Relaxed structures: P6/mmm CoSn(10-10) on P-421m BaSe3(100)

4 cells of CoSn(10-10) on 3 of BaSe3(100), with [0001] along [001]; the film is strained by +4.8% and +1.3% in the plane and −1.9% along its normal. The learned potential PET-MAD placed the film on the substrate, for up to three pairs of terminations. DFT then relaxed up to 6 Å on each side of the interface, with the rest of the substrate held and the rest of the film rigid, and the same atoms of each slab alone.

The interface (21 Ba, 36 Co, 63 Se and 36 Sn atoms), relaxed in r2SCAN+rVV10:
156
Lattice="4.2286 0 0 0 21.9226 0 0 0 51.84" pbc="T T F"
Se 2.107 2.006 6.805
Se 2.107 9.313 6.805
Se 2.107 16.621 6.805
Se 0.778 3.45 8.104
Se 0.778 10.758 8.104
Se 0.778 18.066 8.104
Ba 0.023 0.088 8.507
Ba 0.023 7.395 8.507
Ba 0.023 14.703 8.507
Se 2.08 4.957 9.499
Se 2.08 12.264 9.499
Se 2.08 19.572 9.499
Se 2.173 1.46 10.585
Se 2.173 8.767 10.585
Se 2.173 16.075 10.585
Ba 0.017 3.712 11.9
Ba 0.017 11.02 11.9
Ba 0.017 18.327 11.9
Se 3.495 0.042 11.982
Se 3.495 7.349 11.982
Se 3.495 14.657 11.982
Se 2.172 5.91 13.326
Se 2.172 13.218 13.326
Se 2.172 20.525 13.326
Se 2.056 2.256 14.185
Se 2.056 9.564 14.185
Se 2.056 16.871 14.185
Ba 0 0 15.583
Se 0.724 3.654 15.583
Ba 0 7.308 15.583
Se 0.724 10.961 15.583
Ba 0 14.615 15.583
Se 0.724 18.269 15.583
Se 2.056 5.051 16.98
Se 2.056 12.359 16.98
Se 2.056 19.666 16.98
Se 2.172 1.397 17.839
Se 2.172 8.705 17.839
Se 2.172 16.012 17.839
Se 3.504 0 19.237
Ba 0 3.654 19.237
Se 3.504 7.308 19.237
Ba 0 10.961 19.237
Se 3.504 14.615 19.237
Ba 0 18.269 19.237
Se 2.172 5.91 20.634
Se 2.172 13.218 20.634
Se 2.172 20.525 20.634
Se 2.056 2.256 21.493
Se 2.056 9.564 21.493
Se 2.056 16.871 21.493
Ba 0 0 22.89
Se 0.724 3.654 22.89
Ba 0 7.308 22.89
Se 0.724 10.961 22.89
Ba 0 14.615 22.89
Se 0.724 18.269 22.89
Se 2.056 5.051 24.288
Se 2.056 12.359 24.288
Se 2.056 19.666 24.288
Se 2.172 1.397 25.147
Se 2.172 8.705 25.147
Se 2.172 16.012 25.147
Se 3.524 14.561 26.412
Se 3.524 7.314 26.513
Ba 0.038 18.191 26.457
Se 3.449 21.867 26.506
Ba 0.006 3.547 26.578
Ba 0.004 10.971 26.598
Se 2.243 13.215 27.918
Se 2.281 20.177 27.926
Se 2.232 5.921 27.978
Se 2.095 17.38 28.814
Se 2.099 2.356 28.998
Se 1.885 10.137 29.457
Ba 0.034 15.189 29.596
Ba 0.093 21.852 29.769
Ba 0.04 7.612 29.869
Se 1.642 3.92 30.796
Se 1.068 11.886 31.07
Se 0.502 18.416 31.495
Se 2.295 6.459 32.018
Se 2.253 0.289 32.113
Se 2.179 15.389 32.085
Co 0.381 11.488 33.122
Sn 0.21 3.295 33.225
Co 0.218 6.366 33.217
Co 0.492 16.805 33.194
Co 0.155 0.675 33.332
Sn 0.228 8.933 33.392
Sn 0.166 14.135 33.396
Sn 0.207 20.004 33.4
Sn 2.419 11.538 34.599
Sn 2.474 17.039 34.668
Sn 2.35 6.133 34.805
Sn 2.333 0.656 34.907
Co 0.242 4.755 35.383
Co 0.29 18.378 35.405
Co 0.246 2.011 35.539
Co 0.245 7.465 35.536
Co 0.273 10.249 35.541
Co 0.296 12.849 35.522
Co 0.307 15.665 35.504
Co 0.241 21.207 35.589
Sn 2.358 3.409 36.172
Sn 2.374 8.865 36.194
Sn 2.401 14.291 36.18
Sn 2.375 19.743 36.186
Sn 0.249 0.637 37.743
Co 0.252 3.422 37.674
Sn 0.255 6.096 37.707
Co 0.26 8.863 37.698
Sn 0.273 11.576 37.733
Co 0.272 14.282 37.696
Sn 0.282 17.038 37.685
Co 0.261 19.719 37.688
Sn 2.377 3.353 39.196
Sn 2.377 8.834 39.196
Sn 2.377 14.315 39.196
Sn 2.377 19.795 39.196
Co 0.264 1.984 39.909
Co 0.261 4.724 39.905
Co 0.264 7.465 39.909
Co 0.261 10.204 39.905
Co 0.264 12.945 39.909
Co 0.261 15.685 39.905
Co 0.264 18.426 39.909
Co 0.261 21.166 39.905
Sn 2.375 0.614 40.663
Sn 2.375 6.095 40.663
Sn 2.375 11.575 40.663
Sn 2.375 17.056 40.663
Sn 0.268 3.355 42.063
Sn 0.268 8.835 42.063
Sn 0.268 14.316 42.063
Sn 0.268 19.797 42.063
Co 0.261 0.616 42.164
Co 0.261 6.096 42.164
Co 0.261 11.577 42.164
Co 0.261 17.058 42.164
Sn 2.376 0.612 43.78
Sn 2.376 6.093 43.78
Sn 2.376 11.574 43.78
Sn 2.376 17.054 43.78
Co 0.26 2.062 44.202
Co 0.262 4.642 44.202
Co 0.26 7.543 44.202
Co 0.262 10.123 44.202
Co 0.26 13.024 44.202
Co 0.262 15.604 44.202
Co 0.26 18.504 44.202
Co 0.262 21.084 44.202
Sn 2.375 3.353 45.023
Sn 2.375 8.833 45.023
Sn 2.375 14.314 45.023
Sn 2.375 19.795 45.023

The strained slab of P6/mmm CoSn(10-10) alone (36 Co and 36 Sn atoms), relaxed in r2SCAN+rVV10:
72
Lattice="4.2286 0 0 0 21.9226 0 0 0 25.6" pbc="T T F"
Co 0.277 0.629 6.971
Sn 0.279 3.37 6.97
Co 0.277 6.109 6.971
Sn 0.279 8.851 6.97
Co 0.277 11.59 6.971
Sn 0.279 14.331 6.97
Co 0.277 17.071 6.971
Sn 0.279 19.812 6.97
Sn 2.391 0.628 8.291
Sn 2.391 6.109 8.291
Sn 2.391 11.589 8.291
Sn 2.391 17.07 8.291
Co 0.277 1.969 9.132
Co 0.277 4.769 9.134
Co 0.277 7.449 9.132
Co 0.277 10.25 9.134
Co 0.277 12.93 9.132
Co 0.277 15.73 9.134
Co 0.277 18.411 9.132
Co 0.277 21.211 9.134
Sn 2.391 3.369 9.794
Sn 2.391 8.849 9.794
Sn 2.391 14.33 9.794
Sn 2.391 19.811 9.794
Sn 0.277 0.629 11.344
Co 0.277 3.368 11.309
Sn 0.277 6.11 11.344
Co 0.277 8.849 11.309
Sn 0.277 11.59 11.344
Co 0.277 14.329 11.309
Sn 0.277 17.071 11.344
Co 0.277 19.81 11.309
Sn 2.391 3.368 12.822
Sn 2.391 8.848 12.822
Sn 2.391 14.329 12.822
Sn 2.391 19.81 12.822
Co 0.278 1.998 13.535
Co 0.276 4.738 13.531
Co 0.278 7.479 13.535
Co 0.276 10.219 13.531
Co 0.278 12.96 13.535
Co 0.276 15.699 13.531
Co 0.278 18.44 13.535
Co 0.276 21.18 13.531
Sn 2.39 0.628 14.289
Sn 2.39 6.109 14.289
Sn 2.39 11.59 14.289
Sn 2.39 17.07 14.289
Sn 0.282 3.369 15.689
Sn 0.282 8.85 15.689
Sn 0.282 14.331 15.689
Sn 0.282 19.811 15.689
Co 0.275 0.63 15.79
Co 0.275 6.111 15.79
Co 0.275 11.591 15.79
Co 0.275 17.072 15.79
Sn 2.39 0.627 17.406
Sn 2.39 6.107 17.406
Sn 2.39 11.588 17.406
Sn 2.39 17.069 17.406
Co 0.275 2.077 17.828
Co 0.277 4.657 17.828
Co 0.275 7.557 17.828
Co 0.277 10.137 17.828
Co 0.275 13.038 17.828
Co 0.277 15.618 17.828
Co 0.275 18.519 17.828
Co 0.277 21.099 17.828
Sn 2.39 3.367 18.649
Sn 2.39 8.848 18.649
Sn 2.39 14.328 18.649
Sn 2.39 19.809 18.649

The interface (21 Ba, 36 Co, 63 Se and 36 Sn atoms), relaxed in r2SCAN+rVV10:
156
Lattice="4.2286 0 0 0 21.9226 0 0 0 51.2" pbc="T T F"
Se 2.107 2.006 6.558
Se 2.107 9.313 6.558
Se 2.107 16.621 6.558
Se 0.778 3.45 7.857
Se 0.778 10.758 7.857
Se 0.778 18.066 7.857
Ba 0.023 0.088 8.26
Ba 0.023 7.395 8.26
Ba 0.023 14.703 8.26
Se 2.08 4.957 9.252
Se 2.08 12.264 9.252
Se 2.08 19.572 9.252
Se 2.173 1.46 10.338
Se 2.173 8.767 10.338
Se 2.173 16.075 10.338
Se 3.495 0.042 11.735
Ba 0.017 3.712 11.654
Se 3.495 7.349 11.735
Ba 0.017 11.02 11.654
Se 3.495 14.657 11.735
Ba 0.017 18.327 11.654
Se 2.172 5.91 13.08
Se 2.172 13.218 13.08
Se 2.172 20.525 13.08
Se 2.056 2.256 13.938
Se 2.056 9.564 13.938
Se 2.056 16.871 13.938
Ba 0 0 15.336
Se 0.724 3.654 15.336
Ba 0 7.308 15.336
Se 0.724 10.961 15.336
Ba 0 14.615 15.336
Se 0.724 18.269 15.336
Se 2.056 5.051 16.733
Se 2.056 12.359 16.733
Se 2.056 19.666 16.733
Se 2.172 1.397 17.592
Se 2.172 8.705 17.592
Se 2.172 16.012 17.592
Se 3.504 0 18.99
Ba 0 3.654 18.99
Se 3.504 7.308 18.99
Ba 0 10.961 18.99
Se 3.504 14.615 18.99
Ba 0 18.269 18.99
Se 2.172 5.91 20.387
Se 2.172 13.218 20.387
Se 2.172 20.525 20.387
Se 2.056 2.256 21.246
Se 2.056 9.564 21.246
Se 2.056 16.871 21.246
Ba 0 0 22.643
Se 0.724 3.654 22.643
Ba 0 7.308 22.643
Se 0.724 10.961 22.643
Ba 0 14.615 22.643
Se 0.724 18.269 22.643
Se 2.056 5.051 24.041
Se 2.056 12.359 24.041
Se 2.056 19.666 24.041
Se 2.172 1.397 24.9
Se 2.172 8.705 24.9
Se 2.172 16.012 24.9
Se 3.454 7.248 26.25
Se 3.531 21.895 26.208
Ba 0.028 3.522 26.347
Ba 4.2 10.902 26.276
Se 3.547 14.628 26.251
Ba 0.046 18.304 26.34
Se 2.265 5.644 27.67
Se 2.266 13.188 27.679
Se 2.191 20.594 27.703
Se 1.913 9.638 28.543
Se 2.214 17.041 28.728
Se 2.075 2.807 28.837
Ba 4.218 0.568 29.488
Ba 0.075 7.288 29.526
Ba 0.207 14.646 29.644
Se 0.646 11.09 29.976
Se 0.966 18.514 30.132
Se 2.239 20.315 31.315
Se 2.418 4.855 31.537
Se 2.351 8.277 31.736
Se 2.44 13.376 31.741
Sn 0.485 10.757 32.756
Sn 0.456 16.177 33.097
Sn 0.423 21.64 33.173
Sn 0.406 5.308 33.288
Co 2.521 6.717 33.414
Co 2.59 12.113 33.636
Co 2.588 14.766 33.594
Co 2.562 9.384 33.688
Co 2.536 20.199 33.668
Co 2.535 1.028 33.796
Co 2.555 3.95 33.779
Co 2.562 17.408 33.842
Sn 0.431 2.471 34.328
Sn 0.432 18.863 34.35
Sn 0.429 8.109 34.419
Sn 0.461 13.394 34.416
Co 2.54 7.916 35.849
Co 2.547 2.483 35.867
Sn 2.54 5.218 35.943
Sn 2.567 10.72 35.888
Co 2.564 13.414 35.871
Sn 2.561 16.125 35.945
Co 2.549 18.909 35.875
Sn 2.554 21.608 35.914
Sn 0.436 2.452 37.353
Sn 0.435 7.925 37.401
Sn 0.443 13.418 37.405
Sn 0.438 18.892 37.363
Co 2.554 1.083 38.088
Co 2.551 3.823 38.084
Co 2.554 6.564 38.088
Co 2.551 9.303 38.084
Co 2.554 12.045 38.088
Co 2.551 14.784 38.084
Co 2.554 17.525 38.088
Co 2.551 20.265 38.084
Sn 0.438 5.193 38.797
Sn 0.438 10.673 38.797
Sn 0.438 16.154 38.797
Sn 0.438 21.635 38.797
Sn 2.557 2.454 40.284
Co 2.554 5.196 40.299
Sn 2.557 7.935 40.284
Co 2.554 10.677 40.299
Sn 2.557 13.416 40.284
Co 2.554 16.157 40.299
Sn 2.557 18.896 40.284
Co 2.554 21.638 40.299
Sn 0.437 5.195 41.821
Sn 0.437 10.675 41.821
Sn 0.437 16.156 41.821
Sn 0.437 21.637 41.821
Co 2.55 1.117 42.493
Co 2.55 3.791 42.495
Co 2.55 6.598 42.493
Co 2.55 9.271 42.495
Co 2.55 12.079 42.493
Co 2.55 14.752 42.495
Co 2.55 17.559 42.493
Co 2.55 20.233 42.495
Sn 0.435 2.454 43.343
Sn 0.435 7.934 43.343
Sn 0.435 13.415 43.343
Sn 0.435 18.895 43.343
Co 2.549 2.455 44.638
Co 2.549 7.936 44.638
Co 2.549 13.417 44.638
Co 2.549 18.898 44.638
Sn 2.553 5.197 44.669
Sn 2.553 10.677 44.669
Sn 2.553 16.158 44.669
Sn 2.553 21.639 44.669

The strained slab of P6/mmm CoSn(10-10) alone (36 Co and 36 Sn atoms), relaxed in r2SCAN+rVV10:
72
Lattice="4.2286 0 0 0 21.9226 0 0 0 25.6" pbc="T T F"
Sn 0.462 5.205 7.035
Sn 0.462 10.685 7.035
Sn 0.462 16.166 7.035
Sn 0.462 21.646 7.035
Co 2.576 0.999 7.793
Co 2.576 3.929 7.794
Co 2.576 6.48 7.793
Co 2.576 9.41 7.794
Co 2.576 11.96 7.793
Co 2.576 14.891 7.794
Co 2.576 17.441 7.793
Co 2.576 20.371 7.794
Sn 0.462 2.464 8.211
Sn 0.462 7.945 8.211
Sn 0.462 13.425 8.211
Sn 0.462 18.906 8.211
Co 2.576 2.465 9.802
Co 2.576 7.946 9.802
Co 2.576 13.426 9.802
Co 2.576 18.907 9.802
Sn 2.576 5.206 9.942
Sn 2.576 10.687 9.942
Sn 2.576 16.168 9.942
Sn 2.576 21.648 9.942
Sn 0.462 2.464 11.319
Sn 0.462 7.945 11.319
Sn 0.462 13.425 11.319
Sn 0.462 18.906 11.319
Co 2.577 1.095 12.07
Co 2.575 3.835 12.066
Co 2.577 6.576 12.07
Co 2.575 9.315 12.066
Co 2.577 12.056 12.07
Co 2.575 14.796 12.066
Co 2.577 17.537 12.07
Co 2.575 20.277 12.066
Sn 0.462 5.205 12.779
Sn 0.462 10.685 12.779
Sn 0.462 16.166 12.779
Sn 0.462 21.646 12.779
Sn 2.58 2.466 14.266
Co 2.577 5.208 14.281
Sn 2.58 7.947 14.266
Co 2.577 10.689 14.281
Sn 2.58 13.428 14.266
Co 2.577 16.169 14.281
Sn 2.58 18.908 14.266
Co 2.577 21.65 14.281
Sn 0.46 5.206 15.803
Sn 0.46 10.687 15.803
Sn 0.46 16.168 15.803
Sn 0.46 21.648 15.803
Co 2.573 1.129 16.476
Co 2.574 3.803 16.477
Co 2.573 6.61 16.476
Co 2.574 9.283 16.477
Co 2.573 12.09 16.476
Co 2.574 14.764 16.477
Co 2.573 17.571 16.476
Co 2.574 20.245 16.477
Sn 0.458 2.465 17.325
Sn 0.458 7.946 17.325
Sn 0.458 13.427 17.325
Sn 0.458 18.907 17.325
Co 2.572 2.467 18.62
Co 2.572 7.948 18.62
Co 2.572 13.429 18.62
Co 2.572 18.909 18.62
Sn 2.577 5.208 18.651
Sn 2.577 10.689 18.651
Sn 2.577 16.17 18.651
Sn 2.577 21.65 18.651
